Relaxed structures: P-3m1 Co2AlSi2(01-11) on Cmm2 V2MoO8(010)

2 cells of Co2AlSi2(01-11) on 3 of V2MoO8(010), with [2-1-10] along [001]; the film is strained by +3.0% and −3.5% in the plane and +1.0% along its normal. The learned potential PET-MAD placed the film on the substrate, for up to three pairs of terminations. DFT then relaxed up to 6 Å on each side of the interface, with the rest of the substrate held and the rest of the film rigid, and the same atoms of each slab alone.

The interface (10 Al, 20 Co, 9 Mo, 72 O, 20 Si and 18 V atoms), relaxed in r2SCAN+rVV10:
149
Lattice="0 3.9991 0 -10.9626 0 0 0 0 56" pbc="T T F"
O -9.259 3.449 7.393
O -5.604 3.449 7.393
O -1.95 3.449 7.393
O -7.374 1.367 7.561
O -3.72 1.367 7.561
O -0.066 1.367 7.561
V -10.895 3.779 7.798
V -7.241 3.779 7.798
V -3.586 3.779 7.798
O -7.309 3.598 9.533
O -3.655 3.598 9.533
O -0.001 3.598 9.533
O -7.394 1.61 11.404
O -3.74 1.61 11.404
O -0.086 1.61 11.404
O -9.191 3.528 11.411
O -5.537 3.528 11.411
O -1.883 3.528 11.411
Mo -7.438 3.913 11.402
Mo -3.784 3.913 11.402
Mo -0.13 3.913 11.402
O -7.308 3.604 13.269
O -3.654 3.604 13.269
O 0 3.604 13.269
O -7.308 1.577 14.993
O -3.654 1.577 14.993
O 0 1.577 14.993
V -7.308 3.973 15.001
V -3.654 3.973 15.001
V 0 3.973 15.001
O -9.136 3.65 15.403
O -5.481 3.65 15.403
O -1.827 3.65 15.403
O -7.308 3.65 16.98
O -3.654 3.65 16.98
O 0 3.65 16.98
O -9.136 1.577 17.39
O -5.481 1.577 17.39
O -1.827 1.577 17.39
V -9.136 3.973 17.382
V -5.481 3.973 17.382
V -1.827 3.973 17.382
O -9.136 3.604 19.115
O -5.481 3.604 19.115
O -1.827 3.604 19.115
O -9.136 1.603 20.991
O -5.481 1.603 20.991
O -1.827 1.603 20.991
O -7.308 3.535 20.991
O -3.654 3.535 20.991
O 0 3.535 20.991
Mo -9.136 3.897 20.991
Mo -5.481 3.897 20.991
Mo -1.827 3.897 20.991
O -9.136 3.604 22.868
O -5.481 3.604 22.868
O -1.827 3.604 22.868
O -9.136 1.577 24.592
O -5.481 1.577 24.592
O -1.827 1.577 24.592
V -9.136 3.973 24.6
V -5.481 3.973 24.6
V -1.827 3.973 24.6
O -7.308 3.65 25.002
O -3.654 3.65 25.002
O 0 3.65 25.002
O -9.136 3.65 26.579
O -5.481 3.65 26.579
O -1.827 3.65 26.579
O -7.308 1.577 26.989
O -3.654 1.577 26.989
O 0 1.577 26.989
V -7.308 3.973 26.981
V -3.654 3.973 26.981
V 0 3.973 26.981
O -7.308 3.604 28.714
O -3.654 3.604 28.714
O 0 3.604 28.714
Mo -10.961 3.825 30.534
Mo -7.311 3.786 30.539
O -0.003 1.531 30.643
O -9.137 3.424 30.622
Mo -3.653 3.787 30.556
O -7.304 1.489 30.7
O -3.657 1.492 30.709
O -5.485 3.411 30.665
O -1.823 3.43 30.661
O -7.396 3.43 32.64
O -10.894 3.603 32.593
O -3.653 3.511 32.694
V -10.914 3.742 34.224
V -7.344 3.339 34.261
V -3.746 3.535 34.324
O -5.535 3.382 34.631
O -7.341 1.388 34.709
O -0.017 1.393 34.653
O -1.767 3.365 34.744
O -3.72 1.345 34.781
O -9.203 3.377 34.896
Si -6.966 1.361 36.364
Si -1.485 3.306 36.412
Al -4.262 1.379 36.519
Co -0.217 1.314 36.588
Co -5.744 3.369 36.559
Al -9.668 3.312 36.664
Co -3.318 3.353 37.584
Co -8.746 1.337 37.683
Si -2.012 1.33 37.938
Si -7.47 3.346 37.972
Si -10.657 1.342 38.881
Si -5.168 3.352 38.87
Co -3.89 1.346 39.236
Co -9.375 3.344 39.256
Al -2.682 3.344 39.802
Al -8.177 1.347 39.856
Co -1.44 1.348 40.28
Co -6.914 3.348 40.283
Si -5.612 1.351 40.637
Si -0.139 3.347 40.644
Si -3.278 1.342 41.634
Si -8.759 3.342 41.634
Co -7.458 1.35 42.029
Co -1.976 3.35 42.029
Al -0.756 1.352 42.519
Al -6.237 3.351 42.519
Co -5.016 1.353 43.009
Co -10.497 3.352 43.009
Si -9.195 1.358 43.401
Si -3.714 3.358 43.401
Si -6.848 1.355 44.374
Si -1.367 3.354 44.374
Co -0.073 1.353 44.744
Co -5.554 3.352 44.744
Al -4.323 1.354 45.241
Al -9.804 3.353 45.241
Co -8.597 1.353 45.731
Co -3.115 3.353 45.731
Si -1.828 1.352 46.125
Si -7.309 3.352 46.125
Si -10.429 1.354 47.067
Si -4.947 3.354 47.067
Co -3.667 1.354 47.478
Co -9.148 3.353 47.478
Al -8.056 1.355 48.197
Al -2.575 3.355 48.197
Co -1.227 1.355 48.354
Co -6.709 3.354 48.354
Si -5.559 1.358 48.597
Si -0.078 3.357 48.597

The strained slab of P-3m1 Co2AlSi2(01-11) alone (10 Al, 20 Co and 20 Si atoms), relaxed in r2SCAN+rVV10:
50
Lattice="0 3.9991 0 -10.9626 0 0 0 0 25.6" pbc="T T F"
Si -6.869 1.358 6.774
Si -1.387 3.358 6.774
Al -4.349 1.358 7.041
Co -0.217 1.358 6.997
Al -9.831 3.358 7.041
Co -5.699 3.358 6.997
Co -8.796 1.358 7.815
Co -3.315 3.358 7.815
Si -2.017 1.359 8.249
Si -7.498 3.358 8.249
Si -10.62 1.359 9.224
Si -5.139 3.358 9.224
Co -3.869 1.358 9.558
Co -9.351 3.357 9.558
Al -8.129 1.358 10.061
Al -2.648 3.358 10.061
Co -1.43 1.359 10.569
Co -6.912 3.359 10.569
Si -5.612 1.36 10.934
Si -0.13 3.36 10.934
Si -3.268 1.352 11.917
Si -8.749 3.352 11.917
Co -7.448 1.36 12.312
Co -1.966 3.359 12.312
Al -0.746 1.361 12.801
Al -6.227 3.361 12.801
Co -5.006 1.362 13.291
Co -10.487 3.362 13.291
Si -9.185 1.368 13.683
Si -3.704 3.368 13.683
Si -6.838 1.364 14.657
Si -1.357 3.364 14.657
Co -0.063 1.362 15.027
Co -5.544 3.362 15.027
Al -4.313 1.363 15.524
Al -9.794 3.363 15.524
Co -8.586 1.363 16.014
Co -3.105 3.363 16.014
Si -1.818 1.362 16.408
Si -7.299 3.362 16.408
Si -10.419 1.364 17.35
Si -4.937 3.364 17.35
Co -3.657 1.363 17.761
Co -9.138 3.363 17.761
Al -8.046 1.365 18.479
Al -2.565 3.365 18.479
Co -1.217 1.365 18.637
Co -6.699 3.364 18.637
Si -5.549 1.368 18.879
Si -0.068 3.367 18.879
